Relaxed structures from a DFT study of IrCp(CO)2 adsorbed on Si-terminated IrSi(011) (axes b < a < c)

They can include metastable forms and reference structures, such as a clean host or a free molecule. Learned potentials proposed many of the starting structures, and made any amorphous part.

A slab (C7H5Ir49O2Si48), relaxed in rev-vdW-DF2 with the first 48 atoms held:
111
Lattice="13.176 0 0 -5.5698 11.9409 0 0 0 25" pbc="T T F"
Si 6.923 2.416 6
Si -0.296 2.818 6
Si 2.237 5.401 6
Si 8.194 5.803 6
Si -2.449 8.386 6
Si 3.507 8.788 6
Si 6.04 11.371 6
Si -1.179 11.774 6
Ir 0.398 0.6 6.788
Ir 4.62 2.107 6.788
Ir 8.888 3.585 6.788
Ir -0.066 5.092 6.788
Ir 4.201 6.571 6.788
Ir 8.423 8.078 6.788
Ir -0.485 9.556 6.788
Ir 3.737 11.063 6.788
Ir 6.696 0.194 7.05
Ir 10.963 1.672 7.05
Ir 2.009 3.179 7.05
Ir 6.277 4.657 7.05
Ir -2.677 6.164 7.05
Ir 1.59 7.643 7.05
Ir 5.812 9.15 7.05
Ir -3.096 10.628 7.05
Si 2.703 0.961 7.837
Si 8.66 1.364 7.837
Si 11.193 3.947 7.837
Si 3.973 4.349 7.837
Si 6.506 6.932 7.837
Si -0.713 7.334 7.837
Si 1.82 9.917 7.837
Si 7.777 10.319 7.837
Si 12.434 0.724 8.916
Si 5.215 1.126 8.916
Si 7.747 3.709 8.916
Si 0.528 4.111 8.916
Si 3.061 6.694 8.916
Si 9.018 7.096 8.916
Si -1.625 9.68 8.916
Si 4.331 10.082 8.916
Ir 10.131 0.415 9.704
Ir 1.222 1.894 9.704
Ir 5.444 3.401 9.704
Ir 9.712 4.879 9.704
Ir 0.758 6.386 9.704
Ir 5.025 7.864 9.704
Ir -3.929 9.371 9.704
Ir 0.339 10.849 9.704
Ir 7.519 1.489 9.903
Ir 2.834 4.486 9.921
Ir 7.109 5.956 9.912
Ir -1.861 7.465 9.9
Ir 2.431 8.942 9.881
Ir 6.649 10.483 9.939
Ir -2.258 11.929 9.9
Ir -1.382 2.983 10.036
Si 3.526 2.269 10.716
Si 9.48 2.639 10.734
Si 4.819 5.629 10.726
Si 7.305 8.242 10.725
Si 0.125 8.622 10.673
Si 2.626 11.22 10.715
Si -4.54 11.608 10.705
Si -1.168 5.27 10.766
Si 0.033 2.068 11.836
Si 6.144 2.467 11.867
Si 8.559 5.087 11.857
Si 1.356 5.414 11.936
Si 3.898 8.065 11.861
Si -3.293 8.386 11.858
Si -0.804 11.034 11.865
Si 5.191 11.466 11.89
Ir 1.576 7.78 12.437
Ir 2.118 3.195 12.532
Ir -2.524 6.194 12.532
Ir -3.124 10.731 12.513
Ir 6.802 0.229 12.551
Ir 6.263 4.79 12.573
Ir 5.928 9.203 12.567
Ir -1.052 8.778 12.702
Ir 7.428 11.762 12.746
Ir 4.201 1.288 12.752
Ir 8.38 2.83 12.812
Ir 3.639 5.817 12.757
Ir 7.956 7.262 12.772
Ir 3.264 10.245 12.763
Ir -0.555 4.192 12.957
Ir 10.981 1.737 13.083
Si 8.973 0.554 13.439
Si 1.96 0.922 13.386
Si 4.373 3.575 13.378
Si 10.255 4.079 13.442
Si 5.613 6.986 13.409
Si 8.189 9.537 13.42
Si 0.929 9.915 13.38
Si -0.299 6.645 13.528
Ir 0.282 1.997 14.621
C 11.511 1.406 15.002
C -0.562 4.692 15.218
C 0.026 6.092 15.314
H -1.604 4.601 15.544
C 1.454 5.829 15.688
H 2.21 6.615 15.724
C 0.384 3.754 15.868
O 10.963 1.017 15.983
C 1.654 4.526 15.973
H -0.499 6.748 16.035
C 0.944 1.078 16.093
H 2.601 4.087 16.292
H 0.022 3.389 16.845
O 1.337 0.537 17.036

A slab (C7H5Ir49O2Si48), relaxed in rev-vdW-DF2 with the first 48 atoms held:
111
Lattice="13.176 0 0 -5.5698 11.9409 0 0 0 25" pbc="T T F"
Si 6.923 2.416 6
Si -0.296 2.818 6
Si 2.237 5.401 6
Si 8.194 5.803 6
Si -2.449 8.386 6
Si 3.507 8.788 6
Si 6.04 11.371 6
Si -1.179 11.774 6
Ir 0.398 0.6 6.788
Ir 4.62 2.107 6.788
Ir 8.888 3.585 6.788
Ir -0.066 5.092 6.788
Ir 4.201 6.571 6.788
Ir 8.423 8.078 6.788
Ir -0.485 9.556 6.788
Ir 3.737 11.063 6.788
Ir 6.696 0.194 7.05
Ir 10.963 1.672 7.05
Ir 2.009 3.179 7.05
Ir 6.277 4.657 7.05
Ir -2.677 6.164 7.05
Ir 1.59 7.643 7.05
Ir 5.812 9.15 7.05
Ir -3.096 10.628 7.05
Si 2.703 0.961 7.837
Si 8.66 1.364 7.837
Si 11.193 3.947 7.837
Si 3.973 4.349 7.837
Si 6.506 6.932 7.837
Si -0.713 7.334 7.837
Si 1.82 9.917 7.837
Si 7.777 10.319 7.837
Si 12.434 0.724 8.916
Si 5.215 1.126 8.916
Si 7.747 3.709 8.916
Si 0.528 4.111 8.916
Si 3.061 6.694 8.916
Si 9.018 7.096 8.916
Si -1.625 9.68 8.916
Si 4.331 10.082 8.916
Ir 10.131 0.415 9.704
Ir 1.222 1.894 9.704
Ir 5.444 3.401 9.704
Ir 9.712 4.879 9.704
Ir 0.758 6.386 9.704
Ir 5.025 7.864 9.704
Ir -3.929 9.371 9.704
Ir 0.339 10.849 9.704
Ir 7.521 1.503 9.899
Ir -1.382 2.973 9.909
Ir 2.837 4.479 9.908
Ir 7.109 5.956 9.908
Ir -1.851 7.473 9.911
Ir 2.423 8.943 9.909
Ir 6.632 10.456 9.904
Ir -2.262 11.937 9.92
Si 9.499 2.645 10.728
Si -1.172 5.254 10.725
Si 4.809 5.635 10.729
Si 7.314 8.248 10.715
Si 0.119 8.62 10.735
Si 2.631 11.226 10.713
Si -4.555 11.604 10.719
Si 3.537 2.253 10.778
Si -0.819 11.084 11.841
Si 0.076 2.107 11.853
Si 6.087 2.459 11.884
Si 8.575 5.089 11.868
Si 1.438 5.43 11.866
Si 3.899 8.09 11.88
Si -3.284 8.463 11.907
Si 5.218 11.416 11.867
Ir 6.822 0.245 12.528
Ir 10.956 1.819 12.57
Ir 2.176 3.19 12.555
Ir 6.257 4.797 12.57
Ir -2.539 6.226 12.56
Ir 1.581 7.787 12.556
Ir 5.96 9.205 12.554
Ir -3.089 10.773 12.584
Ir 7.977 7.273 12.726
Ir 7.442 11.774 12.738
Ir 8.344 2.848 12.776
Ir -0.503 4.291 12.777
Ir 3.662 5.847 12.784
Ir -1.025 8.832 12.805
Ir 3.291 10.274 12.778
Ir 4.216 1.277 13.145
Si 9.076 0.614 13.401
Si 4.37 3.643 13.43
Si 10.327 4.012 13.397
Si -0.287 6.579 13.395
Si 5.658 7.007 13.411
Si 0.966 9.968 13.373
Si 1.701 1.067 13.493
Si 8.205 9.57 13.597
C 4.915 0.652 14.871
Ir -2.694 11.871 15.173
H 9.546 7.381 15.391
C 8.455 9.368 15.528
O 5.752 0.617 15.7
C -3.638 8.396 15.791
H 7.451 9.03 15.842
C -4.277 10.614 16.238
C 2.796 1.24 16.477
C -2.634 8.982 16.507
H -5.006 11.338 16.606
H -1.691 8.519 16.795
C -3.036 10.323 16.872
O 2.68 2.132 17.207
H -2.613 10.858 17.722

A slab (C7H5Ir49O2Si48), relaxed in rev-vdW-DF2 with the first 48 atoms held:
111
Lattice="13.176 0 0 -5.5698 11.9409 0 0 0 25" pbc="T T F"
Si 6.923 2.416 6
Si -0.296 2.818 6
Si 2.237 5.401 6
Si 8.194 5.803 6
Si -2.449 8.386 6
Si 3.507 8.788 6
Si 6.04 11.371 6
Si -1.179 11.774 6
Ir 0.398 0.6 6.788
Ir 4.62 2.107 6.788
Ir 8.888 3.585 6.788
Ir -0.066 5.092 6.788
Ir 4.201 6.571 6.788
Ir 8.423 8.078 6.788
Ir -0.485 9.556 6.788
Ir 3.737 11.063 6.788
Ir 6.696 0.194 7.05
Ir 10.963 1.672 7.05
Ir 2.009 3.179 7.05
Ir 6.277 4.657 7.05
Ir -2.677 6.164 7.05
Ir 1.59 7.643 7.05
Ir 5.812 9.15 7.05
Ir -3.096 10.628 7.05
Si 2.703 0.961 7.837
Si 8.66 1.364 7.837
Si 11.193 3.947 7.837
Si 3.973 4.349 7.837
Si 6.506 6.932 7.837
Si -0.713 7.334 7.837
Si 1.82 9.917 7.837
Si 7.777 10.319 7.837
Si 12.434 0.724 8.916
Si 5.215 1.126 8.916
Si 7.747 3.709 8.916
Si 0.528 4.111 8.916
Si 3.061 6.694 8.916
Si 9.018 7.096 8.916
Si -1.625 9.68 8.916
Si 4.331 10.082 8.916
Ir 10.131 0.415 9.704
Ir 1.222 1.894 9.704
Ir 5.444 3.401 9.704
Ir 9.712 4.879 9.704
Ir 0.758 6.386 9.704
Ir 5.025 7.864 9.704
Ir -3.929 9.371 9.704
Ir 0.339 10.849 9.704
Ir 7.52 1.502 9.902
Ir -1.375 2.983 9.941
Ir 2.837 4.489 9.913
Ir 7.112 5.965 9.913
Ir -1.851 7.469 9.917
Ir 2.446 8.978 9.949
Ir -2.257 11.933 9.905
Ir 6.654 10.469 9.978
Si 3.516 2.27 10.72
Si 9.51 2.648 10.718
Si -1.184 5.267 10.746
Si 4.822 5.635 10.735
Si 0.135 8.62 10.731
Si 2.63 11.248 10.742
Si -4.536 11.611 10.74
Si 7.296 8.239 10.774
Si 5.214 11.38 11.822
Si 0.069 2.1 11.876
Si 6.116 2.477 11.854
Si 8.599 5.127 11.878
Si 1.442 5.457 11.878
Si 3.943 8.074 11.877
Si -3.236 8.416 11.866
Si -0.797 11.047 11.87
Ir 6.831 0.238 12.533
Ir 10.934 1.744 12.575
Ir 2.146 3.229 12.561
Ir 6.287 4.817 12.575
Ir -2.532 6.214 12.623
Ir 1.596 7.788 12.569
Ir -3.108 10.783 12.562
Ir 8.339 2.854 12.725
Ir 4.208 1.319 12.773
Ir -0.496 4.293 12.777
Ir 3.68 5.839 12.79
Ir 7.991 7.292 12.823
Ir -1.012 8.82 12.784
Ir 5.939 9.22 12.762
Ir 3.3 10.221 12.781
Ir 7.465 11.791 12.964
Si 1.919 1.029 13.364
Si 4.404 3.604 13.4
Si 10.35 3.961 13.393
Si -0.273 6.578 13.416
Si 8.283 9.534 13.444
Si 0.961 9.982 13.432
Si 5.654 6.977 13.462
Si 8.867 0.706 13.66
Ir 5.222 11.485 14.515
C 12.655 0.217 14.984
H 7.407 2.896 15.579
C 4.972 9.991 15.605
C 8.352 2.41 15.826
O 0.101 0.622 15.908
C 8.572 1.021 15.853
H 7.788 0.27 15.971
C 9.576 3.071 16.137
C 9.992 0.79 16.237
H 9.702 4.153 16.204
C 10.555 2.122 16.373
O 4.772 9.132 16.358
H 11.59 2.323 16.639
H 10.202 0.091 17.053
